Relaxed point defects in MgZn7O8 (Cm)

Each is one defect in a periodic cell, named by the atoms that it adds and removes. Nearby atoms may have rearranged, and its site needn't be the most stable one. Unless it was free, the lattice is the bulk crystal's, which may come from another functional.

One interstitial O atom (Mg4O33Zn28, charge -2), loosely relaxed in r2SCAN:
65
Lattice="-5.1989 -6.4776 -5.6097 5.1989 -6.4776 5.6097 -5.1997 -6.4776 5.6096" pbc="T T T"
Zn -5.269 -8.104 -2.853
O -3.264 -8.094 -2.775
O -3.267 -4.913 -2.759
Zn -2.565 -3.264 -1.981
O -5.852 -9.704 -1.881
Zn -2.648 -9.698 -1.79
Zn -2.633 -6.501 -1.792
Mg -10.34 -12.91 -0.032
Mg -5.315 -9.745 -0.001
O -3.33 -9.717 0.056
O -3.27 -6.484 0.065
O -0.479 -1.615 0.827
Zn -2.568 -11.321 0.926
O -0.58 -11.296 0.891
O -5.844 -8.1 0.914
Zn -2.55 -4.854 0.93
O -0.573 -4.933 0.874
O -5.694 -11.401 0.96
Zn -2.628 -8.119 0.969
O -0.699 -8.086 1.03
Zn -7.66 -11.538 1.068
O -3.008 -14.546 2.465
O 1.996 -8.095 2.747
Zn -5.13 -11.356 2.83
O -3.155 -11.356 2.82
Zn -0.045 -11.333 2.79
Zn -5.199 -8.084 2.761
Zn 0.009 -8.094 2.818
O -3.159 -4.819 2.822
Zn -0.05 -4.835 2.773
O 1.927 -4.805 2.836
Zn -5.077 -14.579 2.91
O -3.222 -8.084 2.859
Zn 2.634 -6.447 3.617
O -5.929 -16.293 3.706
O -0.646 -12.962 3.728
O -5.906 -12.87 3.733
O -5.785 -9.708 3.711
Zn -2.566 -9.725 3.744
Zn -2.703 -16.035 3.799
Zn -2.683 -13.085 3.798
O -0.586 -9.709 3.788
O -0.582 -6.468 3.781
Zn -2.559 -6.446 3.762
O -4.098 -14.612 4.65
Mg -5.055 -13.096 5.544
O 2.034 -9.754 5.507
O 2.07 -6.44 5.501
Zn -5.047 -16.116 5.571
Zn -0.065 -12.943 5.61
Zn -5.132 -9.78 5.587
O -3.158 -9.657 5.616
Mg 0.086 -9.686 5.625
O -3.19 -6.536 5.621
Zn 0.104 -6.528 5.641
O -3.061 -12.701 5.748
O -2.951 -16.445 5.775
Zn 2.758 -8.108 6.295
Zn -2.681 -14.563 6.39
O -0.508 -11.276 6.549
Zn -2.533 -8.091 6.619
O -0.551 -8.115 6.605
Zn -2.476 -11.174 6.659
Zn 0.063 -11.329 8.421
O -0.584 -12.956 9.334

One interstitial O atom (Mg4O33Zn28, charge -1, atomic moments summing to 0.9 μB), relaxed in r2SCAN:
65
Lattice="-5.1989 -6.4776 -5.6097 5.1989 -6.4776 5.6097 -5.1997 -6.4776 5.6096" pbc="T T T"
Zn -5.231 -8.108 -2.84
O -3.241 -8.089 -2.779
O -3.234 -4.899 -2.751
O -5.85 -9.707 -1.878
Zn -2.563 -3.247 -1.94
Zn -2.65 -9.709 -1.814
Zn -2.591 -6.5 -1.808
Zn -5.125 -12.983 0.029
Mg -5.269 -9.731 -0.008
O -3.3 -9.714 0.04
O -3.229 -6.483 0.047
O -5.742 -11.369 0.946
Zn -2.564 -11.314 0.923
O -0.576 -11.311 0.895
O -5.823 -8.098 0.911
Zn -2.545 -4.853 0.932
O -0.571 -4.938 0.875
O -0.522 -1.627 0.86
Zn -2.611 -8.117 0.962
O -0.666 -8.11 1.01
Zn -7.697 -11.5 1.057
O -3.067 -14.496 2.549
Zn -5.135 -11.342 2.811
O -3.16 -11.327 2.807
Zn -0.013 -11.319 2.793
Zn -5.197 -8.092 2.771
O -3.218 -8.073 2.841
Zn 0.01 -8.096 2.821
O 1.996 -8.093 2.763
O -3.173 -4.814 2.821
Zn -0.044 -4.847 2.771
O 1.932 -4.825 2.82
Zn -5.108 -14.598 2.876
Zn 2.627 -6.453 3.649
O -5.924 -16.296 3.696
O -0.607 -12.955 3.723
O -5.842 -12.906 3.718
O -5.786 -9.716 3.719
Zn -2.566 -9.701 3.741
Zn -2.663 -16.077 3.773
Zn -2.609 -12.995 3.774
O -0.586 -9.71 3.782
O -0.592 -6.472 3.775
Zn -2.567 -6.448 3.759
O -4.133 -14.704 4.634
O 2.025 -9.735 5.548
O 2.045 -6.438 5.53
Zn -5.11 -16.163 5.578
Mg -5.066 -13.088 5.555
Zn -0.016 -12.944 5.607
Zn -5.142 -9.776 5.595
O -3.166 -9.664 5.616
Mg 0.069 -9.698 5.623
Mg -5.154 -6.461 5.586
O -3.198 -6.515 5.624
O -3.077 -12.757 5.693
O -3.031 -16.379 5.774
Zn 2.719 -8.091 6.351
Zn -2.627 -14.54 6.451
O -0.528 -11.296 6.54
Zn -2.498 -11.209 6.63
Zn -2.539 -8.09 6.603
O -0.556 -8.112 6.598
Zn 0.043 -11.354 8.41
O -0.592 -12.967 9.344

One interstitial Mg atom (Mg5O32Zn28, charge +2), relaxed in r2SCAN:
65
Lattice="-5.1989 -6.4776 -5.6097 5.1989 -6.4776 5.6097 -5.1997 -6.4776 5.6096" pbc="T T T"
O -3.097 -7.989 -2.865
O -3.095 -4.971 -2.865
Zn -5.146 -8.105 -2.793
Zn -7.711 -9.677 -1.927
O -5.746 -9.722 -1.853
Zn -2.614 -9.702 -1.874
Zn -2.614 -3.259 -1.874
Zn -2.796 -6.482 -1.56
Mg -10.326 -12.956 0.019
Mg -5.205 -9.771 0.035
O -3.236 -9.718 0.007
Zn -0.079 -9.664 -0.019
Zn -0.079 -3.294 -0.018
O -8.311 -12.956 0.164
O -3.297 -6.479 0.223
Zn -7.978 -11.061 0.791
Zn -2.5 -11.325 0.886
O -0.516 -11.328 0.933
O -0.657 -8.056 0.908
O -0.658 -4.901 0.908
O -0.515 -1.628 0.933
O -5.902 -11.431 0.974
O -5.831 -8.151 0.95
Zn -2.619 -8.149 1.04
Zn -2.619 -4.809 1.04
Mg -6.909 -12.956 1.863
O -3.147 -14.55 2.747
O -3.148 -11.363 2.747
Zn -5.068 -14.666 2.848
Zn 0.055 -11.33 2.816
Zn -5.068 -11.247 2.848
Zn -5.193 -8.087 2.815
Zn 0.009 -8.098 2.755
O 1.988 -8.11 2.799
Zn 0.009 -4.861 2.756
O 1.988 -4.85 2.799
O -3.213 -8.106 2.908
O -3.213 -4.853 2.908
O -5.911 -12.957 3.626
O -5.844 -16.196 3.722
Zn -2.519 -12.956 3.729
Zn -2.512 -9.76 3.684
O -5.844 -9.717 3.722
O -0.599 -6.479 3.714
Zn 2.661 -6.481 3.699
O -0.53 -12.956 3.766
O -0.547 -9.714 3.757
Zn -2.564 -6.479 3.806
O -3.287 -16.011 5.493
Mg -5.239 -12.956 5.537
O -3.272 -12.956 5.543
O -3.287 -9.901 5.494
Zn 0.145 -6.481 5.491
Mg -0.007 -9.664 5.645
O 1.962 -9.718 5.616
O 2.069 -6.48 5.589
Zn -0.082 -12.956 5.699
Zn -2.782 -8.372 6.399
Zn -2.598 -14.492 6.547
Zn -2.598 -11.42 6.548
Zn 2.7 -8.113 6.496
O -0.632 -11.284 6.56
O -0.703 -8.004 6.583
Zn 0.006 -11.347 8.425
O -0.566 -12.956 9.39

One interstitial Zn atom (Mg4O32Zn29, charge +2), relaxed in r2SCAN:
65
Lattice="-5.1989 -6.4776 -5.6097 5.1989 -6.4776 5.6097 -5.1997 -6.4776 5.6096" pbc="T T T"
O -3.145 -8.034 -2.853
O -3.142 -4.929 -2.854
Zn -5.185 -8.105 -2.799
Zn -7.725 -9.694 -1.933
O -5.762 -9.729 -1.867
Zn -2.608 -9.716 -1.877
Zn -2.8 -6.482 -1.639
Mg -5.206 -9.75 0.01
O -3.242 -9.725 -0.006
Zn -0.061 -9.671 -0.023
Zn -0.058 -3.286 -0.023
O -8.346 -12.957 0.095
O -3.281 -6.48 0.162
Zn -8.004 -11.112 0.808
O -5.864 -11.408 0.945
Zn -2.51 -11.322 0.883
O -0.526 -11.331 0.922
O -5.828 -8.146 0.941
O -0.652 -8.064 0.893
O -0.652 -4.893 0.893
O -0.527 -1.627 0.922
Zn -2.616 -8.145 0.992
Zn -2.616 -4.816 0.993
Zn -6.809 -12.952 1.835
O -3.141 -14.554 2.746
O -3.141 -11.359 2.748
Zn 0.009 -8.103 2.74
Zn 0.009 -4.854 2.74
Zn -5.058 -14.686 2.84
Zn 0.016 -11.329 2.812
Zn -5.057 -11.227 2.843
Zn -5.192 -8.084 2.803
O 1.985 -8.109 2.787
O 1.985 -4.852 2.788
O -3.215 -8.107 2.862
O -3.214 -4.855 2.863
O -5.878 -12.956 3.634
O -5.84 -16.202 3.719
Zn -2.528 -12.957 3.731
O -5.839 -9.71 3.719
Zn -2.525 -9.742 3.679
O -0.561 -9.706 3.744
Zn 2.591 -9.721 3.733
O -0.604 -6.479 3.688
Zn 2.658 -6.481 3.676
O -0.544 -12.956 3.765
Zn -2.568 -6.482 3.754
Zn 0.16 -6.477 5.448
O -3.268 -16.042 5.501
Mg -5.234 -12.956 5.547
O -3.27 -12.956 5.547
O -3.265 -9.87 5.503
Mg -0.007 -9.683 5.621
O 1.958 -9.713 5.603
Mg -5.161 -6.479 5.607
O 2.079 -6.479 5.573
Zn -0.07 -12.956 5.692
Zn -2.799 -8.325 6.423
Zn -2.593 -14.502 6.539
Zn -2.593 -11.411 6.539
Zn 2.688 -8.114 6.491
O -0.629 -11.289 6.55
O -0.663 -8.023 6.555
Zn 0.007 -11.35 8.413
O -0.574 -12.956 9.368

O in place of one Mg atom (Mg3O33Zn28, charge -2), loosely relaxed in r2SCAN:
64
Lattice="-5.1989 -6.4776 -5.6097 5.1989 -6.4776 5.6097 -5.1997 -6.4776 5.6096" pbc="T T T"
O -3.224 -8.092 -2.757
O -3.218 -4.853 -2.783
Zn -5.179 -8.084 -2.632
Zn -2.555 -9.72 -1.869
Zn -2.577 -6.466 -1.875
O -5.829 -9.74 -1.79
Zn -0.004 -9.762 0.02
Mg -5.168 -9.728 0.036
O -3.225 -9.71 -0.018
O -3.165 -6.452 0.014
Zn -5.147 -6.464 0.079
O 0.252 -1.27 0.36
Zn -2.584 -11.387 0.888
O -5.775 -8.112 0.914
Zn -2.571 -8.119 0.915
O -0.609 -8.062 0.886
Zn -2.56 -4.78 0.901
O -0.587 -4.83 0.871
Zn -7.825 -11.297 0.953
O -5.798 -11.262 0.984
O -0.696 -11.213 1.012
O -0.846 -1.855 1.26
Zn 0.013 -8.111 2.748
Zn -5.227 -14.545 2.776
O -3.235 -14.549 2.828
O -3.213 -11.354 2.8
Zn -0.006 -11.354 2.761
Zn -5.181 -11.346 2.802
O -3.22 -8.117 2.779
O 1.982 -8.102 2.795
O -3.198 -4.813 2.762
Zn -0.004 -4.796 2.758
O 1.963 -4.81 2.787
Zn -5.213 -8.053 2.869
O -0.581 -6.46 3.587
O -5.791 -16.162 3.744
Zn -2.607 -16.175 3.748
O -5.834 -9.73 3.714
Zn -2.543 -9.733 3.689
O -0.578 -9.696 3.735
Zn 2.596 -9.698 3.748
Zn -2.605 -6.464 3.651
O -5.804 -12.942 3.767
Zn -2.578 -12.94 3.757
O -0.604 -12.921 3.819
Zn 2.571 -6.448 3.776
Zn -5.079 -9.724 5.519
O -2.599 -6.411 5.54
O -3.216 -16.151 5.619
O -3.217 -12.96 5.625
Mg -5.175 -12.942 5.61
O -3.092 -9.816 5.568
Mg -0.044 -9.68 5.602
O 1.927 -9.675 5.596
Zn -0.329 -6.47 5.575
O 1.791 -6.445 5.579
O -0.556 -11.3 6.522
Zn -2.844 -8.052 6.495
Zn 2.455 -7.998 6.512
Zn -2.541 -14.553 6.566
Zn -2.512 -11.378 6.578
O -0.666 -8.141 6.574
Zn 0.013 -11.324 8.44
O -0.753 -12.912 9.089

O in place of one Mg atom (Mg3O33Zn28, charge -4), loosely relaxed in r2SCAN:
64
Lattice="-5.1989 -6.4776 -5.6097 5.1989 -6.4776 5.6097 -5.1997 -6.4776 5.6096" pbc="T T T"
Zn -5.146 -8.139 -2.757
O -3.152 -8.205 -2.715
O -3.109 -4.901 -2.698
O -5.88 -9.792 -1.907
Zn -2.392 -9.891 -1.787
Zn -2.565 -6.575 -1.8
Zn -2.556 -3.214 -1.816
O -1.373 -11.435 -0.936
Mg -5.192 -9.853 -0.106
Zn -0.071 -9.897 -0.041
O -3.293 -9.708 0.024
O -3.212 -6.513 0.071
Zn -5.218 -6.522 0.264
Zn -2.388 -11.429 0.795
O -5.835 -8.303 0.759
O -5.85 -11.365 0.913
Zn -2.514 -8.19 0.915
O -0.569 -8.039 0.877
O -0.625 -4.896 0.86
Zn -7.883 -11.393 0.965
Zn -2.593 -4.881 0.985
O -0.539 -1.74 1.032
O -0.712 -10.788 1.523
Zn -5.052 -14.373 2.722
Zn -5.158 -11.352 2.734
Zn -5.086 -8.312 2.652
Zn -0.021 -8.189 2.75
Zn -0.037 -4.893 2.736
O 1.888 -4.866 2.72
O -3.083 -14.527 2.802
O -3.204 -11.402 2.795
O -3.129 -8.204 2.798
O 1.952 -8.135 2.848
O -3.245 -4.892 2.839
Zn 0.122 -11.335 3.074
O -5.561 -15.931 3.631
O -5.78 -9.778 3.741
Zn -2.46 -9.827 3.706
O -0.67 -6.516 3.65
Zn -2.673 -16.201 3.762
O -5.789 -12.891 3.767
Zn -2.466 -12.936 3.763
Zn -2.684 -6.54 3.772
Zn 2.774 -6.43 3.796
O -0.504 -13.005 3.891
O -0.53 -9.635 3.97
Zn -0.092 -6.502 5.526
O -3.236 -16.224 5.648
Mg -5.123 -12.954 5.588
O -3.167 -12.982 5.615
O -3.165 -9.775 5.581
Zn -5.139 -9.704 5.616
O 1.857 -6.592 5.633
O -3.067 -6.522 5.635
O 2.039 -9.72 5.672
Mg 0.092 -9.637 5.768
O -0.555 -11.252 6.544
Zn 2.772 -8.047 6.521
Zn -2.568 -14.603 6.62
Zn -2.498 -11.367 6.58
Zn -2.656 -8.129 6.581
O -0.645 -8.055 6.572
O -0.741 -13.171 8.457
Zn -0.083 -11.38 8.656

O in place of one Mg atom (Mg3O33Zn28, charge -1, atomic moments summing to 0.9 μB), loosely relaxed in r2SCAN:
64
Lattice="-5.1989 -6.4776 -5.6097 5.1989 -6.4776 5.6097 -5.1997 -6.4776 5.6096" pbc="T T T"
O -3.23 -8.089 -2.805
O -3.225 -4.856 -2.79
Zn -5.172 -8.05 -2.62
Zn -2.563 -9.709 -1.868
Zn -2.576 -6.466 -1.883
O -5.82 -9.713 -1.844
O -3.388 -12.925 -0.016
Zn -0.009 -9.77 0.033
Mg -5.186 -9.709 0.012
O -3.241 -9.701 -0.027
O -3.176 -6.464 0
Zn -5.156 -6.456 0.075
O 0.161 -1.174 0.222
Zn -2.592 -11.364 0.896
Zn -7.828 -11.298 0.948
O -5.795 -8.098 0.918
Zn -2.572 -8.122 0.918
O -0.609 -8.074 0.904
Zn -2.575 -4.813 0.91
O -0.597 -4.833 0.889
O -5.803 -11.253 0.959
O -0.696 -11.243 1.002
O -0.771 -1.75 1.154
Zn -5.201 -14.562 2.802
O -3.197 -14.55 2.815
Zn -5.189 -11.358 2.777
O -3.22 -11.335 2.811
Zn -0.013 -11.336 2.759
Zn -5.215 -8.067 2.836
O -3.227 -8.111 2.782
Zn 0.016 -8.121 2.767
O 1.99 -8.093 2.802
O -3.213 -4.827 2.769
Zn 0.021 -4.815 2.77
O 1.99 -4.829 2.803
O -0.578 -6.462 3.605
Zn -2.605 -16.192 3.744
O -5.838 -9.732 3.702
Zn -2.55 -9.716 3.698
Zn 2.589 -9.706 3.734
Zn -2.596 -6.47 3.659
O -5.796 -16.17 3.753
O -5.802 -12.95 3.761
Zn -2.591 -12.926 3.764
O -0.614 -12.907 3.816
O -0.59 -9.7 3.763
Zn 2.588 -6.463 3.793
Zn -5.106 -9.8 5.483
O -3.215 -16.153 5.61
Mg -5.193 -12.955 5.615
O -3.234 -12.942 5.625
O -3.151 -9.757 5.598
Mg -0.019 -9.713 5.619
O 1.952 -9.691 5.6
Zn -0.291 -6.46 5.581
O -2.615 -6.434 5.556
Zn -2.69 -8.063 6.512
Zn 2.403 -8.024 6.511
Zn -2.566 -14.548 6.558
Zn -2.541 -11.364 6.575
O -0.58 -11.313 6.568
O -0.613 -8.147 6.578
Zn 0 -11.347 8.482
O -0.702 -12.952 9.227

O in place of one Mg atom (Mg3O33Zn28, charge -3, atomic moments summing to 0.9 μB), loosely relaxed in r2SCAN:
64
Lattice="-5.1989 -6.4776 -5.6097 5.1989 -6.4776 5.6097 -5.1997 -6.4776 5.6096" pbc="T T T"
Zn -5.142 -8.135 -2.781
O -3.156 -8.194 -2.726
O -3.136 -4.899 -2.725
O -5.842 -9.777 -1.88
Zn -2.412 -9.882 -1.796
Zn -2.563 -6.563 -1.822
Zn -2.559 -3.237 -1.82
O -1.259 -11.607 -0.857
Mg -5.169 -9.809 -0.069
O -3.244 -9.748 0.01
O -3.192 -6.519 0.054
Zn -5.187 -6.497 0.169
Zn -2.439 -11.456 0.836
O -5.795 -8.238 0.82
O -5.832 -11.339 0.921
Zn -2.51 -8.19 0.915
O -0.561 -8.034 0.879
O -0.608 -4.888 0.886
Zn -7.856 -11.384 0.956
Zn -2.577 -4.885 0.975
O -0.575 -1.731 1.028
O -0.739 -10.79 1.426
Zn -5.097 -14.412 2.734
Zn -5.16 -11.35 2.749
Zn -5.097 -8.258 2.708
O -3.13 -14.552 2.814
O -3.2 -11.399 2.79
O -3.143 -8.183 2.794
Zn -0.019 -8.168 2.757
O 1.957 -8.143 2.846
O -3.232 -4.887 2.833
Zn -0.012 -4.88 2.758
O 1.933 -4.876 2.765
Zn 0.097 -11.348 2.997
O -5.635 -15.987 3.653
O -5.781 -9.763 3.743
Zn -2.495 -9.809 3.72
O -0.645 -6.508 3.661
Zn -2.622 -16.206 3.754
Zn -2.496 -12.956 3.757
O -0.529 -12.995 3.844
O -5.787 -12.9 3.765
Zn -2.653 -6.529 3.772
Zn 2.687 -6.475 3.823
O -0.547 -9.672 3.908
Zn -5.214 -16.306 5.566
O -3.207 -16.206 5.639
O -3.164 -12.976 5.62
Mg -5.124 -12.941 5.592
O -3.174 -9.778 5.592
Zn -5.152 -9.692 5.626
O 1.842 -6.583 5.645
O -3.043 -6.512 5.63
Zn -0.12 -6.499 5.554
Mg 0.072 -9.66 5.719
O 2.021 -9.734 5.658
O -0.55 -11.272 6.546
Zn 2.733 -8.075 6.536
Zn -2.555 -14.589 6.615
Zn -2.504 -11.366 6.583
Zn -2.66 -8.123 6.575
O -0.644 -8.086 6.565
O -0.793 -13.118 8.565
Zn -0.044 -11.357 8.592

O in place of one Mg atom (Mg3O33Zn28, charge +1, atomic moments summing to 0.9 μB), loosely relaxed in r2SCAN:
64
Lattice="-5.1989 -6.4776 -5.6097 5.1989 -6.4776 5.6097 -5.1997 -6.4776 5.6096" pbc="T T T"
O -3.224 -4.881 -2.77
O -3.158 -8.114 -2.745
Zn -5.108 -8.045 -2.683
Zn -7.788 -9.714 -1.88
O -5.81 -9.684 -1.914
Zn -2.571 -9.767 -1.821
Zn -2.563 -6.474 -1.824
Mg -5.243 -9.753 -0.024
O -3.284 -9.739 0.005
Zn 0 -9.695 0.002
Zn -5.194 -6.493 0.045
O -3.208 -6.474 0.033
Mg -0.005 -6.453 0.014
O -0.159 -1.463 0.84
O -5.917 -11.36 0.896
Zn -2.578 -11.339 0.928
O -5.837 -8.142 0.886
Zn -2.602 -8.139 0.922
O -0.63 -8.056 0.928
Zn -2.585 -4.847 0.948
O -0.605 -4.801 0.916
Zn -7.884 -11.335 0.979
O -0.687 -11.138 1.048
Zn -5.181 -14.552 2.833
O -3.167 -14.559 2.787
Zn -5.226 -11.358 2.751
O -3.255 -11.357 2.791
Zn -0.006 -11.323 2.821
Zn -5.213 -8.118 2.759
O -3.236 -8.141 2.803
Zn -0.038 -8.098 2.8
O 1.942 -8.109 2.806
O -3.213 -4.863 2.825
Zn -0.009 -4.854 2.798
O 1.961 -4.865 2.813
O -5.797 -16.177 3.734
Zn -2.564 -9.757 3.702
O -5.829 -9.731 3.71
Zn 2.595 -9.711 3.735
Zn -2.671 -6.518 3.688
O -0.704 -6.463 3.744
Zn 2.611 -6.492 3.731
O -5.793 -12.944 3.758
Zn -2.597 -12.93 3.769
O -0.619 -12.938 3.766
O -0.601 -9.698 3.779
Zn -5.098 -9.786 5.497
O -3.215 -16.224 5.596
O -3.246 -12.971 5.62
O -3.15 -9.779 5.598
Mg 0.02 -9.729 5.613
O 2.007 -9.689 5.627
Zn -0.04 -6.473 5.592
O 1.952 -6.452 5.585
O -3.371 -6.663 5.706
O -4.913 -6.773 5.779
Zn -2.609 -14.583 6.548
O -0.588 -11.323 6.537
O -0.579 -8.107 6.55
Zn 2.427 -8.047 6.522
Zn -2.554 -11.402 6.576
Zn -2.525 -8.27 6.649
Zn 0.003 -11.33 8.426
O -0.692 -12.97 9.118

O in place of one Zn atom (Mg4O33Zn27, charge -4), relaxed in r2SCAN:
64
Lattice="-5.1989 -6.4776 -5.6097 5.1989 -6.4776 5.6097 -5.1997 -6.4776 5.6096" pbc="T T T"
O -3.254 -8.04 -2.869
Zn -5.264 -8.17 -2.802
O -3.25 -4.902 -2.792
Zn -2.481 -9.645 -2.1
Zn -7.7 -9.676 -1.832
Zn -2.684 -6.52 -1.787
Zn -2.616 -3.359 -1.752
O -5.722 -9.785 -1.727
O -3.052 -9.602 -0.28
O -8.47 -12.914 -0.031
O -3.261 -6.493 0.083
Mg -4.946 -9.865 0.191
Zn -2.491 -11.289 0.71
O -5.877 -11.451 0.914
O -0.549 -11.383 0.855
O -0.614 -8.075 0.854
O -0.551 -1.742 0.869
Zn -7.803 -11.371 0.971
O -5.707 -8.228 0.958
Zn -2.585 -8.152 0.962
Zn -2.605 -4.871 0.979
O -0.663 -4.885 0.994
O -3.606 -10.551 2.018
O -3.13 -14.691 2.724
Zn -0.012 -8.154 2.711
Zn -5.028 -14.537 2.803
Zn -0.062 -11.406 2.791
Zn -5.099 -8.167 2.831
Zn 0.07 -4.857 2.798
O 2.033 -4.813 2.773
Zn -5.112 -11.423 2.908
O -3.144 -8.02 2.853
O -3.182 -4.855 2.866
O 1.934 -8.266 2.952
Zn 2.592 -6.522 3.529
O -5.714 -16.219 3.659
O -5.933 -13.089 3.73
O -0.467 -13.013 3.723
Zn -2.747 -9.95 3.699
O -0.704 -9.773 3.67
O -5.909 -9.676 3.744
O -0.53 -6.517 3.737
Zn -2.504 -6.456 3.77
O -3.942 -11.411 4.543
Mg -4.989 -12.855 5.507
Zn -4.957 -9.887 5.528
O 2.115 -6.516 5.51
O -3.214 -16.255 5.621
Zn -5.191 -16.165 5.559
Zn -0.083 -13.039 5.592
Mg -0.153 -9.735 5.566
Mg -5.217 -6.569 5.566
Zn 0.137 -6.481 5.604
O 1.838 -9.785 5.656
O -2.904 -9.508 5.721
O -3.286 -13.182 6.333
Zn -2.651 -11.405 6.314
O -0.618 -11.38 6.51
Zn 2.655 -8.176 6.512
O -0.495 -8.071 6.535
Zn -2.459 -7.896 6.59
Zn -2.468 -14.785 6.688
Zn 0.04 -11.389 8.356
O -0.61 -12.988 9.307

O in place of one Zn atom (Mg4O33Zn27, charge -1, atomic moments summing to 0.9 μB), loosely relaxed in r2SCAN:
64
Lattice="-5.1989 -6.4776 -5.6097 5.1989 -6.4776 5.6097 -5.1997 -6.4776 5.6096" pbc="T T T"
Zn -5.198 -8.053 -2.816
O -3.214 -8.123 -2.817
O -2.701 -4.87 -2.82
O -5.809 -9.711 -1.895
Zn -2.566 -9.727 -1.856
Zn -2.621 -6.51 -1.863
Zn -2.601 -3.241 -1.854
Mg -0.003 -12.941 0.022
Mg -5.203 -9.709 -0.035
O -3.254 -9.696 -0.016
Zn -0.004 -9.741 0.02
O -3.209 -6.474 0.017
Zn 0.01 -3.24 0.021
O -0.693 -11.336 0.733
O -5.806 -11.338 0.818
Zn -7.827 -11.346 0.891
O -5.806 -8.125 0.941
Zn -2.587 -8.115 0.915
O -0.613 -8.068 0.89
Zn -2.576 -4.851 0.932
O -0.599 -4.879 0.922
O -0.594 -1.617 0.923
Zn -2.57 -11.319 0.956
Zn 0.046 -8 2.696
Zn -5.184 -14.572 2.76
O -3.21 -14.564 2.79
Zn -5.439 -11.362 2.753
O -3.359 -11.359 2.772
Zn -5.198 -8.088 2.792
O -3.2 -8.092 2.791
O 1.989 -8.094 2.806
O -3.205 -4.857 2.803
O 1.988 -4.868 2.812
Zn 0.009 -4.837 2.797
O -5.801 -16.175 3.707
Zn -2.586 -16.172 3.719
Zn -2.592 -12.906 3.709
O 0.062 -10.682 3.672
Zn -2.807 -9.772 3.693
Zn -2.592 -6.476 3.739
O -0.617 -6.476 3.712
O -0.687 -13.079 3.836
O -5.799 -13.02 3.751
O -5.763 -9.68 3.766
O -0.763 -9.49 3.799
Zn 2.636 -6.472 3.756
O -3.207 -16.176 5.587
O -3.234 -12.951 5.615
Mg -5.184 -12.949 5.573
Zn 0.002 -12.95 5.614
Mg 0.044 -9.788 5.623
O -3.192 -9.738 5.612
O 2 -9.697 5.635
O -3.235 -6.505 5.59
Zn 0.013 -6.501 5.598
O 1.978 -6.49 5.599
Zn -2.573 -14.565 6.527
Zn -2.572 -8.096 6.54
O -0.6 -8.144 6.498
Zn 2.634 -8.078 6.549
Zn -2.576 -11.365 6.557
O -0.609 -11.347 6.584
Zn 0.005 -11.346 8.452
O -0.595 -12.976 9.355

O in place of one Zn atom (Mg4O33Zn27, charge -3, atomic moments summing to 0.9 μB), loosely relaxed in r2SCAN:
64
Lattice="-5.1989 -6.4776 -5.6097 5.1989 -6.4776 5.6097 -5.1997 -6.4776 5.6096" pbc="T T T"
O -3.256 -8.073 -2.861
Zn -5.272 -8.155 -2.811
O -3.243 -4.87 -2.804
Zn -2.505 -9.664 -2.044
Zn -7.735 -9.676 -1.855
O -5.752 -9.782 -1.769
Zn -2.72 -6.508 -1.823
Zn -2.573 -3.326 -1.796
O -3.106 -9.639 -0.219
O -8.444 -12.918 -0.024
Zn -5.253 -6.543 -0.016
Mg -5.026 -9.832 0.115
O -3.236 -6.495 0.073
Zn -2.503 -11.306 0.745
O -5.842 -11.431 0.93
O -0.556 -11.371 0.862
O -0.613 -8.085 0.869
O -0.568 -1.702 0.876
Zn -7.779 -11.366 0.967
O -5.721 -8.205 0.961
Zn -2.589 -8.153 0.966
Zn -2.597 -4.863 0.965
O -0.643 -4.882 0.969
O -3.538 -10.613 2.152
O -3.177 -14.693 2.717
Zn -0.001 -8.151 2.731
Zn -5.073 -14.554 2.797
Zn -0.056 -11.392 2.787
Zn -5.094 -8.176 2.834
O -3.187 -4.861 2.844
Zn 0.066 -4.862 2.792
O 2.037 -4.829 2.765
Zn -5.09 -11.47 2.891
O 1.975 -8.218 2.887
O -3.139 -8.029 2.856
Zn 2.612 -6.505 3.592
O -5.74 -16.225 3.681
O -5.958 -13.067 3.704
O -0.434 -13 3.727
Zn -2.683 -9.9 3.736
O -0.665 -9.758 3.701
O -0.531 -6.511 3.731
O -5.837 -9.735 3.764
Zn -2.509 -6.452 3.763
O -3.828 -11.598 4.508
Mg -5.095 -12.898 5.506
O 2.083 -6.507 5.527
Zn -5.178 -16.171 5.568
O -3.199 -16.241 5.619
Zn -5.01 -9.851 5.575
O 1.898 -9.77 5.622
Mg -0.068 -9.743 5.575
Mg -5.195 -6.546 5.576
Zn 0.101 -6.494 5.608
O -3.027 -9.536 5.696
O -3.323 -13.126 6.226
Zn -2.629 -11.367 6.362
O -0.619 -11.366 6.515
Zn 2.65 -8.155 6.527
O -0.531 -8.099 6.521
Zn -2.478 -14.734 6.635
Zn -2.488 -7.94 6.585
Zn 0.036 -11.386 8.371
O -0.597 -12.999 9.318
